Relaxed point defects in FeGa2Sb2Ni15 (R-3m)

Each is one defect in a periodic cell, named by the atoms that it adds and removes. Nearby atoms may have rearranged, and its site needn't be the most stable one. Unless it was free, the lattice is the bulk crystal's, which may come from another functional.

One interstitial H atom (Fe3Ga6HNi45Sb6, net moment 20.7 μB), relaxed in r2SCAN with the lattice free:
61
Lattice="-15.2854 0 0 0 2.9435 -10.3764 -7.6427 -7.354 10.3778" pbc="T T T"
Sb -12.718 1.461 -8.277
Sb -7.62 1.461 -8.277
H -2.526 1.459 -5.217
Ni -14.015 0.71 -4.225
Ni -11.419 0.709 -4.225
Ni -8.919 0.709 -4.225
Ni -6.323 0.71 -4.225
Ni -3.841 0.7 -4.207
Ni -1.212 0.7 -4.207
Ni -16.527 -0.742 -2.09
Ni -14.005 -0.739 -2.085
Ni -11.434 -0.74 -2.087
Ni -8.905 -0.74 -2.087
Ni -6.334 -0.739 -2.085
Ni -3.811 -0.742 -2.09
Ni -19.088 -2.22 -0.037
Ni -16.536 -2.22 -0.037
Ni -13.991 -2.218 -0.028
Ni -11.445 -2.216 -0.02
Ni -8.893 -2.216 -0.02
Ni -6.348 -2.218 -0.028
Fe -15.266 -0.013 -0.029
Ni -12.718 -0.013 -0.029
Fe -10.169 -0.013 -0.029
Ni -7.621 -0.013 -0.029
Fe -5.072 -0.013 -0.029
Ni -2.526 -0.013 -0.029
Ni -19.076 -3.695 2.03
Ni -16.548 -3.695 2.03
Ni -13.977 -3.696 2.028
Ni -11.454 -3.694 2.033
Ni -8.885 -3.694 2.033
Ni -6.362 -3.696 2.028
Ni -15.264 -1.473 2.028
Ni -10.169 -1.468 2.031
Ni -5.074 -1.473 2.028
Sb -2.526 -1.485 2.072
Ni -17.812 -3.001 4.149
Ga -15.254 -2.96 4.101
Ga -5.084 -2.96 4.101
Ga -10.169 -2.942 4.103
Ni -21.658 -5.145 4.168
Ni -19.062 -5.145 4.168
Ni -16.562 -5.145 4.168
Ni -13.966 -5.145 4.168
Ni -11.484 -5.136 4.15
Ni -8.854 -5.136 4.15
Ni -12.717 -2.981 4.167
Ni -7.621 -2.981 4.167
Ga -17.812 -4.437 6.217
Ni -15.264 -4.398 6.152
Ga -12.727 -4.419 6.218
Ni -10.169 -4.379 6.17
Ga -7.611 -4.419 6.218
Ni -5.074 -4.398 6.152
Sb -20.361 -5.897 8.22
Sb -15.263 -5.897 8.22
Sb -10.169 -5.895 8.247
Ni -17.812 -5.911 8.289
Ni -12.717 -5.907 8.291
Ni -7.621 -5.907 8.291
